Relaxed surfaces of NiRhGe4 (P4/mmm)

Miller indices refer to the conventional cell with roughly a = 4.0 Å, c = 5.7 Å. A slab's termination, or an adsorbate's site, needn't be the most stable one. Unless it was free, the lattice is the bulk crystal's, which may come from another functional.

A (101) slab (20 Ge, 5 Ni and 5 Rh atoms), relaxed in r2SCAN:
30
Lattice="4.0789 0 0 0 7.084 0 0 0 29.419" pbc="T T F"
Ge 2.039 3.638 7.293
Ge 0 7.043 7.311
Rh 2.039 1.224 8.059
Ni 0 4.753 8.114
Ge 2.039 5.884 8.83
Ge 0 2.465 8.893
Ge 2.039 1.258 10.535
Ge 0 4.709 10.532
Ni 0 2.385 11.362
Rh 2.039 5.953 11.381
Ge 0 0.089 12.24
Ge 2.039 3.532 12.169
Ge 0 2.348 13.83
Ge 2.039 5.989 13.919
Ni 0 0.038 14.71
Rh 2.039 3.58 14.71
Ge 2.039 1.171 15.5
Ge 0 4.813 15.589
Ge 2.039 3.628 17.25
Ge 0 7.072 17.179
Rh 2.039 1.207 18.038
Ni 0 4.775 18.057
Ge 0 2.451 18.887
Ge 2.039 5.903 18.884
Ge 0 4.695 20.526
Ge 2.039 1.276 20.589
Ni 0 2.408 21.305
Rh 2.039 5.936 21.36
Ge 0 0.117 22.108
Ge 2.039 3.523 22.126

A (100) slab (32 Ge, 8 Ni and 8 Rh atoms), relaxed in r2SCAN:
48
Lattice="4.0789 0 0 0 11.5838 0 0 0 30.6557" pbc="T T F"
Ge 2.039 4.458 7.284
Ge 2.039 7.126 7.284
Ni 0 5.792 7.439
Ge 0 1.277 9.204
Rh 2.039 2.771 9.214
Ge 0 4.291 9.213
Ge 0 7.293 9.213
Rh 2.039 8.812 9.214
Ge 0 10.307 9.204
Ge 2.039 4.369 11.171
Ni 0 5.792 11.156
Ge 2.039 7.215 11.171
Ge 2.039 1.367 11.26
Ge 2.039 10.217 11.26
Ni 0 0 11.395
Ge 0 1.425 13.326
Rh 2.039 2.953 13.275
Ge 0 4.445 13.251
Ge 0 7.139 13.251
Rh 2.039 8.631 13.275
Ge 0 10.159 13.326
Ni 0 0 15.319
Ge 2.039 1.389 15.305
Ni 0 5.792 15.337
Ge 2.039 10.195 15.305
Ge 2.039 4.403 15.351
Ge 2.039 7.181 15.351
Ge 0 4.367 17.33
Ge 0 7.217 17.33
Ge 0 1.347 17.405
Rh 2.039 2.839 17.381
Rh 2.039 8.744 17.381
Ge 0 10.237 17.405
Ni 0 5.792 19.26
Ge 2.039 4.425 19.395
Ge 2.039 7.159 19.395
Ni 0 0 19.5
Ge 2.039 1.423 19.485
Ge 2.039 10.161 19.485
Ge 0 1.501 21.442
Rh 2.039 3.021 21.442
Rh 2.039 8.563 21.442
Ge 0 10.083 21.442
Ge 0 4.515 21.452
Ge 0 7.069 21.452
Ni 0 0 23.216
Ge 2.039 1.334 23.372
Ge 2.039 10.25 23.372

A (201) slab (24 Ge, 6 Ni and 6 Rh atoms), relaxed in r2SCAN with the first 14 atoms held:
36
Lattice="4.0789 0 0 0 12.2809 0 0 0 25.8821" pbc="T T F"
Ge 2.039 2.801 11.017
Ge 0 8.942 11.017
Ni 0 4.108 11.478
Ge 2.039 5.415 11.938
Ge 0 11.556 11.938
Rh 2.039 0.699 12.439
Ge 0 2.124 12.941
Ge 2.039 8.265 12.941
Ni 0 9.571 13.401
Ge 0 4.738 13.861
Ge 2.039 10.878 13.861
Rh 2.039 6.162 14.363
Ge 2.039 1.447 14.865
Ge 0 7.587 14.865
Ge 2.039 4.235 7.323
Ni 0 5.53 7.851
Ge 2.039 6.848 7.988
Ge 0 0.605 8.237
Rh 2.039 2.056 8.639
Ge 2.039 9.568 9.026
Ge 0 3.497 9.086
Ni 0 10.852 9.549
Ge 2.039 12.192 9.994
Ge 0 6.152 10.069
Rh 2.039 7.524 10.58
Ni 0 2.787 15.254
Ge 2.039 4.05 15.808
Ge 0 10.183 15.809
Rh 2.039 11.64 16.272
Ge 0 0.806 16.818
Ge 2.039 6.878 16.811
Ni 0 8.169 17.191
Ge 2.039 9.509 17.648
Ge 0 3.262 17.677
Rh 2.039 4.755 18.136
Ge 0 6.169 18.527

A (112) slab (20 Ge, 5 Ni and 5 Rh atoms), relaxed in r2SCAN:
30
Lattice="5.7685 0 0 0 8.1744 0 0 0 22.6025" pbc="T T F"
Ge 1.485 8.073 7.144
Ge 4.283 8.073 7.144
Ge 1.331 4.13 7.207
Ge 4.438 4.13 7.207
Rh 2.884 2.083 7.335
Ni 2.884 6.048 7.327
Ge 1.423 6.091 9.188
Ge 4.346 6.091 9.188
Rh 0 0.019 9.278
Ge 1.435 2.1 9.277
Ge 4.333 2.1 9.277
Ni 0 4.087 9.349
Ge 1.469 0.083 11.329
Ge 4.3 0.083 11.329
Ni 2.884 2.068 11.301
Ge 1.469 4.054 11.274
Ge 4.3 4.054 11.274
Rh 2.884 6.156 11.301
Ni 0 0.05 13.253
Ge 1.435 2.037 13.325
Ge 4.333 2.037 13.325
Rh 0 4.118 13.325
Ge 1.423 6.22 13.414
Ge 4.346 6.22 13.414
Rh 2.884 2.054 15.268
Ni 2.884 6.263 15.275
Ge 1.331 0.007 15.395
Ge 4.438 0.007 15.395
Ge 1.485 4.239 15.459
Ge 4.283 4.239 15.459
